Relaxed structures from a DFT study of interstitial O in amorphous In-Zn oxide (In:Zn = 1:5)

They can include metastable forms and reference structures, such as a clean host or a free molecule. Learned potentials proposed many of the starting structures, and made any amorphous part.

A periodic cell (In12O79Zn60, charge -1, net moment 1 μB), relaxed in HSE06:
151
Lattice="12.3083 0 0 0 12.3083 0 0 0 12.3083" pbc="T T T"
O 9.619 5.562 0.026
O 0.517 0.057 0.074
O 2.199 4.433 0.089
Zn 7.742 6.022 0.051
O 2.054 9.57 0.159
Zn 6.021 0.071 0.309
Zn 8.375 11.092 0.314
Zn 6.268 2.968 0.626
O 12.175 6.899 0.695
O 3.071 1.327 0.785
Zn 9.358 2.024 0.879
Zn 11.23 11.637 0.931
Zn 3.459 10.434 1.022
Zn 3.156 3.166 1.221
O 4.836 4.163 1.191
O 5.125 11.028 1.51
In 1.261 5.433 1.56
O 2.437 7.201 1.575
In 0.754 8.634 1.583
Zn 1.586 0.463 1.682
O 7.95 3.049 1.715
O 11.77 3.978 1.82
In 10.57 5.942 1.797
Zn 5.424 7.196 1.826
O 9.771 7.964 1.822
O 7.115 6.213 1.862
O 10.443 0.841 2.041
O 5.837 1.264 2.022
O 11.864 10.236 2.19
O 8.352 10.782 2.239
O 2.668 11.334 2.622
Zn 7.681 4.646 2.795
Zn 6.542 10.377 2.779
Zn 11.531 2.291 2.897
O 2.592 4.316 2.868
Zn 8.135 7.567 2.9
Zn 9.971 9.602 2.878
In 4.434 0.161 3.025
O 6.36 8.515 2.965
Zn 4.591 4.664 3.078
Zn 6.998 2.139 3.241
Zn 9.201 12.242 3.225
O 0.618 0.97 3.337
O 9.296 5.507 3.382
O 12.254 5.78 3.593
O 4.606 6.547 3.58
Zn 2.84 7.258 3.595
O 1.322 8.522 3.592
Zn 12.149 11.44 3.774
O 6.157 3.831 3.968
Zn 2.308 10.128 4.106
O 8.15 1.073 4.338
O 10.346 11.044 4.289
Zn 1.5 4.647 4.417
O 5.681 11.291 4.375
O 8.971 8.507 4.477
O 3.601 1.236 4.608
Zn 10.658 4.9 4.588
Zn 5.469 7.999 4.587
O 10.925 2.943 4.729
Zn 0.278 7.342 4.766
O 3.636 9.02 5.004
In 1.645 1.074 5.216
O 1.211 11.287 5.226
O 2.03 6.364 5.442
Zn 9.313 2.141 5.455
Zn 7.03 12.226 5.48
O 1.478 3.167 5.578
Zn 4.623 2.333 5.73
Zn 6.426 4.422 5.816
Zn 8.556 7.211 5.791
O 11.764 8.656 5.867
In 9.872 9.817 5.91
Zn 4.808 10.319 5.86
O 10.245 6.001 6.136
O 8.104 3.454 6.275
O 6.028 8.593 6.304
Zn 12.09 2.871 6.398
O 6.027 1.262 6.482
O 7.28 6 6.548
Zn 2.875 8.006 6.535
O 8.134 10.976 6.533
O 4.578 4.015 6.623
Zn 0.564 10.102 6.668
Zn 2.934 5.138 6.851
O 0.804 1.176 7.28
O 9.4 1.358 7.26
Zn 11.019 7.484 7.263
O 11.167 10.961 7.279
In 9.085 4.834 7.407
Zn 5.881 7.035 7.5
O 9.237 8.266 7.46
Zn 6.861 9.862 7.495
Zn 7.478 2.034 7.622
O 3.913 6.738 7.561
O 11.045 3.811 7.723
O 2.099 9.372 7.72
O 4.899 10.924 7.679
Zn 9.4 11.841 7.788
Zn 5.187 0.488 8.135
O 1.798 4.296 8.268
Zn 1.952 2.254 8.43
Zn 12.3 5.144 8.396
O 0.03 7.044 8.481
Zn 12.226 12.06 8.516
Zn 10.449 2.214 8.635
Zn 4.702 3.651 8.655
O 3.888 1.834 8.799
O 6.612 3.42 8.823
Zn 3.585 10.275 9.005
O 6.932 0.587 9.059
Zn 1.104 8.514 9.189
O 9.048 5.54 9.345
O 6.481 6.877 9.338
O 7.26 9.428 9.282
In 8.604 7.71 9.447
Zn 3.772 6.908 9.481
O 9.41 11.385 9.645
Zn 7.049 5.07 9.714
O 11.464 1.022 9.788
O 0.323 10.349 9.755
Zn 7.449 11.271 9.942
O 9.088 2.635 10.055
O 4.021 4.991 10.064
O 4.127 8.735 10.101
Zn 7.083 2.118 10.323
Zn 10.76 10.125 10.283
O 1.761 2.381 10.44
In 1.916 4.599 10.419
O 12.06 4.956 10.396
O 3.109 11.628 10.403
O 1.834 7.073 10.519
O 10.502 8.145 10.507
Zn 9.67 0.737 10.666
In 3.527 1.277 10.945
In 10.152 4.223 10.923
Zn 11.993 6.872 10.87
In 6.054 8.659 10.914
Zn 1.432 11.043 11.199
Zn 0.148 1.754 11.372
O 5.553 1.661 11.518
O 7.893 7.826 11.536
O 6.753 4.545 11.553
O 6.69 10.706 11.648
Zn 4.898 5.25 11.853
Zn 2.984 7.795 11.97
O 8.352 0.715 12.086
O 10.971 2.732 12.227
O 10.143 10.416 12.178
O 4.899 7.265 12.275
Zn 9.625 8.448 12.28

A periodic cell (In12O79Zn60, charge -2), relaxed in r2SCAN:
151
Lattice="12.3083 0 0 0 12.3083 0 0 0 12.3083" pbc="T T T"
O 2.489 4.549 0.043
Zn 9.645 8.416 0.011
O 0.536 0.029 0.058
O 9.603 5.448 0.057
Zn 7.743 5.979 0.059
O 2.072 9.539 0.161
Zn 6.129 0.108 0.307
Zn 8.388 11.055 0.307
Zn 6.302 2.978 0.613
O 12.17 6.889 0.636
O 3.076 1.334 0.802
Zn 9.303 1.968 0.947
Zn 11.233 11.658 0.938
Zn 3.493 10.396 1.009
Zn 3.222 3.155 1.261
O 4.9 4.152 1.27
In 1.267 5.349 1.487
O 5.15 11.025 1.494
O 2.404 7.157 1.595
In 0.727 8.607 1.588
Zn 1.581 0.458 1.673
O 7.954 3.059 1.747
O 11.904 4.05 1.785
In 10.626 5.83 1.821
Zn 5.436 7.186 1.833
O 9.817 7.915 1.849
O 7.115 6.194 1.87
O 5.856 1.276 2.001
O 10.482 0.863 2.065
O 11.867 10.249 2.196
O 8.378 10.77 2.245
O 2.667 11.322 2.594
Zn 11.619 2.417 2.812
Zn 7.657 4.64 2.843
Zn 6.564 10.365 2.774
O 2.603 4.296 2.882
Zn 8.179 7.505 2.93
Zn 9.985 9.579 2.885
In 4.436 0.162 2.984
O 6.394 8.499 2.973
Zn 4.573 4.663 3.138
Zn 9.226 12.243 3.227
O 0.624 0.999 3.318
Zn 6.986 2.131 3.259
O 9.266 5.513 3.417
O 4.607 6.557 3.592
Zn 2.819 7.239 3.594
O 1.325 8.541 3.604
O 12.191 5.863 3.727
Zn 12.154 11.47 3.768
O 6.132 3.802 4.011
Zn 2.316 10.141 4.097
O 8.156 1.067 4.33
O 10.358 11.04 4.295
Zn 1.411 4.696 4.365
O 5.705 11.299 4.359
O 8.981 8.502 4.495
O 3.618 1.265 4.559
Zn 10.64 4.936 4.644
Zn 5.478 8.005 4.593
O 10.945 2.971 4.707
Zn 0.259 7.398 4.807
O 3.651 9.043 5.003
In 1.662 1.116 5.194
O 1.216 11.301 5.222
Zn 9.343 2.154 5.411
O 2.05 6.397 5.441
Zn 7.047 12.226 5.489
O 1.5 3.236 5.564
Zn 4.659 2.366 5.659
Zn 6.42 4.426 5.849
Zn 8.525 7.221 5.815
Zn 4.826 10.342 5.843
O 11.77 8.676 5.934
In 9.866 9.828 5.933
O 8.106 3.446 6.247
O 10.196 6.012 6.196
O 6.052 8.603 6.307
Zn 12.109 2.92 6.369
O 6.02 1.269 6.463
Zn 2.877 8.011 6.519
O 4.556 4.025 6.593
O 7.262 6.001 6.584
O 8.13 10.99 6.57
Zn 0.582 10.122 6.677
Zn 2.9 5.129 6.802
O 0.844 1.188 7.234
O 9.389 1.324 7.195
Zn 11.004 7.474 7.3
O 11.159 10.963 7.3
In 9.05 4.801 7.457
O 3.906 6.734 7.55
Zn 5.86 7.048 7.504
O 9.228 8.284 7.475
Zn 6.844 9.879 7.525
Zn 7.492 2.025 7.607
O 11.038 3.798 7.716
O 2.098 9.362 7.73
O 4.892 10.929 7.668
Zn 9.4 11.844 7.851
Zn 5.154 0.503 8.107
O 1.779 4.297 8.254
Zn 1.932 2.257 8.436
Zn 12.27 5.12 8.419
O 12.302 7.021 8.546
Zn 12.288 12.036 8.465
Zn 10.467 2.149 8.565
Zn 4.67 3.672 8.613
O 3.872 1.845 8.789
O 6.583 3.46 8.759
O 6.894 0.587 9.036
Zn 3.578 10.272 8.994
Zn 1.108 8.492 9.209
O 6.466 6.909 9.348
O 7.288 9.46 9.303
O 9.025 5.541 9.389
Zn 3.794 6.918 9.476
In 8.606 7.717 9.467
O 11.555 1.014 9.658
Zn 6.984 5.089 9.72
O 9.429 11.494 9.736
O 0.327 10.313 9.761
O 8.989 2.636 9.866
O 4.053 5.001 10.015
Zn 7.46 11.313 9.966
O 4.132 8.744 10.086
Zn 7.03 2.15 10.269
Zn 10.76 10.167 10.309
In 1.931 4.628 10.402
O 12.048 4.907 10.44
O 3.098 11.628 10.381
O 1.762 2.406 10.46
O 1.858 7.044 10.508
O 10.491 8.168 10.525
Zn 9.699 0.89 10.749
In 3.533 1.282 10.947
In 10.11 4.126 10.908
Zn 11.944 6.847 10.87
In 6.055 8.661 10.938
Zn 1.448 11.003 11.2
Zn 0.149 1.686 11.3
O 5.55 1.69 11.503
O 6.703 4.539 11.551
O 7.9 7.801 11.575
O 6.694 10.683 11.651
O 10.715 2.332 11.915
Zn 4.79 5.207 11.898
Zn 2.969 7.741 11.999
O 8.224 0.691 12.136
O 10.163 10.397 12.21
O 4.883 7.25 12.293

A periodic cell (In12O79Zn60, charge -2), relaxed in HSE06:
151
Lattice="12.3083 0 0 0 12.3083 0 0 0 12.3083" pbc="T T T"
O 2.41 4.536 0.048
O 9.615 5.443 0.038
Zn 9.639 8.421 0.001
O 0.533 0.024 0.062
Zn 7.756 5.981 0.05
O 2.077 9.537 0.184
Zn 6.107 0.111 0.311
Zn 8.382 11.063 0.311
Zn 6.281 2.978 0.617
O 12.162 6.897 0.647
O 3.052 1.356 0.771
Zn 9.294 1.959 0.935
Zn 11.237 11.65 0.944
Zn 3.489 10.422 1.021
Zn 3.205 3.175 1.241
O 4.883 4.169 1.243
In 1.241 5.344 1.504
O 5.154 11.035 1.509
O 2.38 7.141 1.596
In 0.729 8.599 1.591
Zn 1.59 0.47 1.671
O 7.942 3.052 1.739
O 11.881 4.064 1.805
In 10.616 5.834 1.8
Zn 5.456 7.191 1.829
O 9.818 7.915 1.839
O 7.127 6.198 1.857
O 5.823 1.285 2.023
O 10.473 0.863 2.063
O 11.871 10.235 2.195
O 8.381 10.776 2.247
O 2.684 11.343 2.606
Zn 11.603 2.415 2.827
Zn 7.667 4.642 2.824
Zn 6.569 10.363 2.776
O 2.604 4.309 2.879
Zn 8.19 7.508 2.92
Zn 9.983 9.58 2.882
In 4.454 0.148 3.023
O 6.409 8.5 2.975
Zn 4.581 4.673 3.117
Zn 9.23 12.242 3.234
O 0.621 0.999 3.317
Zn 6.979 2.14 3.256
O 9.278 5.517 3.393
O 4.61 6.568 3.576
Zn 2.815 7.219 3.585
O 1.338 8.544 3.594
O 12.214 5.86 3.735
Zn 12.151 11.468 3.763
O 6.147 3.826 4
Zn 2.32 10.142 4.095
O 8.153 1.073 4.325
O 10.36 11.037 4.297
Zn 1.428 4.688 4.375
O 5.716 11.295 4.373
O 8.989 8.504 4.497
O 3.616 1.231 4.595
Zn 10.65 4.947 4.622
Zn 5.469 8.02 4.583
O 10.93 2.975 4.713
Zn 0.283 7.4 4.802
O 3.657 9.055 5.007
In 1.655 1.106 5.185
O 1.214 11.301 5.212
Zn 9.327 2.158 5.423
O 2.07 6.397 5.442
Zn 7.06 12.231 5.496
O 1.493 3.212 5.551
Zn 4.638 2.341 5.705
Zn 6.422 4.42 5.848
Zn 8.54 7.226 5.826
O 11.768 8.67 5.924
In 9.873 9.826 5.925
Zn 4.834 10.339 5.859
O 10.203 6.012 6.187
O 8.108 3.453 6.273
O 6.047 8.602 6.307
Zn 12.104 2.906 6.36
O 6.03 1.267 6.474
Zn 2.894 8.017 6.522
O 4.557 4.017 6.603
O 7.265 6.001 6.57
O 8.143 10.98 6.566
Zn 0.58 10.116 6.661
Zn 2.918 5.143 6.819
O 0.846 1.183 7.221
O 9.386 1.321 7.2
Zn 11.004 7.48 7.294
O 11.161 10.954 7.293
In 9.066 4.815 7.442
Zn 5.871 7.045 7.507
O 9.229 8.288 7.48
Zn 6.866 9.862 7.523
Zn 7.494 2.03 7.626
O 3.914 6.741 7.56
O 11.043 3.804 7.705
O 2.093 9.361 7.726
O 4.898 10.929 7.679
Zn 9.404 11.838 7.847
Zn 5.171 0.497 8.12
O 1.786 4.301 8.261
Zn 1.932 2.256 8.428
Zn 12.277 5.118 8.425
O 12.289 7.02 8.549
Zn 12.271 12.042 8.462
Zn 10.454 2.167 8.56
Zn 4.665 3.663 8.631
O 3.869 1.834 8.792
O 6.572 3.45 8.777
Zn 3.59 10.273 9.005
O 6.903 0.582 9.05
Zn 1.096 8.495 9.198
O 6.488 6.903 9.344
O 7.299 9.454 9.306
O 9.036 5.543 9.367
Zn 3.771 6.92 9.482
In 8.606 7.712 9.466
O 11.543 1.025 9.646
Zn 7.014 5.079 9.711
O 9.432 11.496 9.734
O 0.323 10.316 9.767
O 8.992 2.653 9.868
O 4.035 4.998 10.031
Zn 7.468 11.305 9.981
O 4.154 8.743 10.082
Zn 7.018 2.141 10.278
Zn 10.755 10.165 10.313
O 1.759 2.4 10.448
In 1.926 4.612 10.407
O 12.045 4.901 10.435
O 3.099 11.628 10.398
O 1.858 7.052 10.505
O 10.483 8.164 10.518
Zn 9.689 0.9 10.736
In 3.518 1.279 10.944
In 10.119 4.12 10.905
Zn 11.939 6.839 10.87
In 6.064 8.658 10.924
Zn 1.446 10.994 11.207
Zn 0.143 1.671 11.291
O 5.529 1.685 11.508
O 6.716 4.539 11.543
O 7.898 7.8 11.563
O 6.689 10.672 11.657
O 10.711 2.336 11.908
Zn 4.829 5.228 11.877
Zn 2.957 7.73 12.014
O 8.208 0.693 12.125
O 10.154 10.4 12.211
O 4.882 7.263 12.292

A periodic cell (In12O78Zn60), relaxed in r2SCAN:
150
Lattice="12.3083 0 0 0 12.3083 0 0 0 12.3083" pbc="T T T"
Zn 7.864 5.994 0.015
O 0.543 0.108 0.142
O 2.375 4.736 0.175
O 2.063 9.504 0.152
Zn 8.635 11.267 0.181
Zn 6.187 0.522 0.53
Zn 6.394 3.234 0.581
Zn 3.442 10.809 0.604
O 3.022 1.44 0.778
O 0.053 6.854 0.865
Zn 9.319 2.09 0.973
Zn 11.266 11.751 1.026
Zn 3.269 3.235 1.219
O 4.905 4.255 1.245
O 5.129 11.304 1.247
In 0.658 8.758 1.515
Zn 6.633 10.13 1.478
In 1.1 5.129 1.725
Zn 1.649 0.538 1.771
O 7.944 3.142 1.787
O 11.668 3.972 1.827
In 10.583 5.872 1.843
O 7.17 6.237 1.788
Zn 5.435 7.207 1.848
O 9.886 7.988 1.82
O 10.389 0.878 2.099
O 8.409 10.815 2.092
O 5.742 1.356 2.266
O 11.881 10.32 2.29
O 2.734 11.312 2.52
O 6.469 8.686 2.654
Zn 8.187 7.574 2.785
Zn 9.956 9.698 2.789
Zn 11.535 2.362 2.906
O 2.594 4.226 2.932
Zn 7.638 4.75 2.918
Zn 4.565 4.679 3.147
In 4.567 12.234 3.16
Zn 9.042 12.266 3.208
O 1.647 8.312 3.258
O 0.602 1.017 3.36
Zn 6.958 2.251 3.364
O 4.598 6.549 3.409
O 9.276 5.623 3.466
O 0.001 5.79 3.678
Zn 12.023 11.575 3.866
O 6.171 3.942 4.04
Zn 2.19 10.124 3.96
Zn 3.27 7.472 4.227
O 10.224 11.065 4.275
O 8.08 1.077 4.391
Zn 1.577 4.707 4.523
O 8.626 8.626 4.502
Zn 6.657 9.287 4.466
Zn 10.719 4.885 4.576
Zn 0.44 7.438 4.596
O 5.675 11.069 4.593
O 3.666 1.085 4.702
O 10.929 2.939 4.776
In 1.684 1.076 5.235
O 1.152 11.296 5.177
O 3.18 9.099 5.305
Zn 9.318 2.11 5.465
O 2.067 6.382 5.51
O 1.552 3.184 5.627
O 11.814 8.739 5.64
Zn 6.983 12.214 5.558
Zn 8.636 7.134 5.707
Zn 4.599 2.292 5.777
Zn 6.412 4.421 5.923
In 9.848 9.852 5.932
Zn 4.538 10.183 6.048
O 10.265 5.997 6.096
O 6.042 8.781 6.24
O 8.11 3.441 6.293
Zn 12.141 2.921 6.397
O 6.029 1.262 6.572
O 7.329 6.018 6.567
Zn 0.59 10.123 6.645
O 8.125 10.995 6.625
O 4.569 3.976 6.661
Zn 2.962 5.128 6.902
Zn 2.519 7.938 6.876
Zn 11.191 7.472 7.056
Zn 5.889 7.134 7.236
O 0.851 1.177 7.279
O 9.393 1.312 7.262
O 11.142 10.911 7.332
In 9.132 4.816 7.407
O 9.41 8.24 7.387
O 3.949 6.771 7.483
Zn 6.747 9.979 7.591
Zn 7.508 2.041 7.672
O 11.105 3.861 7.741
O 4.841 10.915 7.827
O 2.025 9.518 7.91
Zn 9.383 11.828 7.918
O 0.425 7.086 8.03
Zn 5.161 0.489 8.193
O 1.838 4.311 8.324
Zn 0.059 5.238 8.375
Zn 12.278 12.056 8.448
Zn 10.525 2.19 8.547
Zn 1.887 2.294 8.505
Zn 4.642 3.611 8.697
O 6.553 3.443 8.804
O 3.833 1.786 8.884
Zn 3.506 10.302 9.132
O 6.87 0.542 9.171
O 6.319 6.907 9.245
O 9.017 5.598 9.326
Zn 0.957 8.53 9.282
O 7.387 9.438 9.281
Zn 4.254 6.819 9.375
In 8.781 7.757 9.368
Zn 7.012 5.127 9.628
O 11.572 1.046 9.674
O 8.997 2.703 9.825
O 0.314 10.423 9.786
O 9.405 11.542 9.836
O 4.035 4.999 10.093
O 4.172 8.704 10.064
Zn 7.434 11.265 10.07
Zn 7.033 2.167 10.307
Zn 10.781 10.233 10.313
O 12.037 5.028 10.367
O 1.752 2.494 10.528
In 1.917 4.732 10.481
O 10.652 8.187 10.484
O 1.624 7.149 10.597
Zn 9.707 0.995 10.715
In 10.14 4.185 10.837
O 3.202 11.541 10.811
In 6.158 8.559 10.864
In 3.532 1.343 11.019
Zn 11.99 6.849 11.145
Zn 0.15 1.731 11.334
Zn 1.323 11.08 11.257
O 8.029 7.734 11.429
O 6.744 4.668 11.498
O 5.542 1.894 11.573
Zn 3.057 8.011 11.59
O 6.928 10.384 11.796
O 10.681 2.378 11.895
Zn 4.824 5.327 11.915
O 8.134 0.809 12.154
O 10.329 10.391 12.238
O 9.769 5.595 12.276
O 4.813 7.337 12.296
Zn 9.663 8.463 12.254
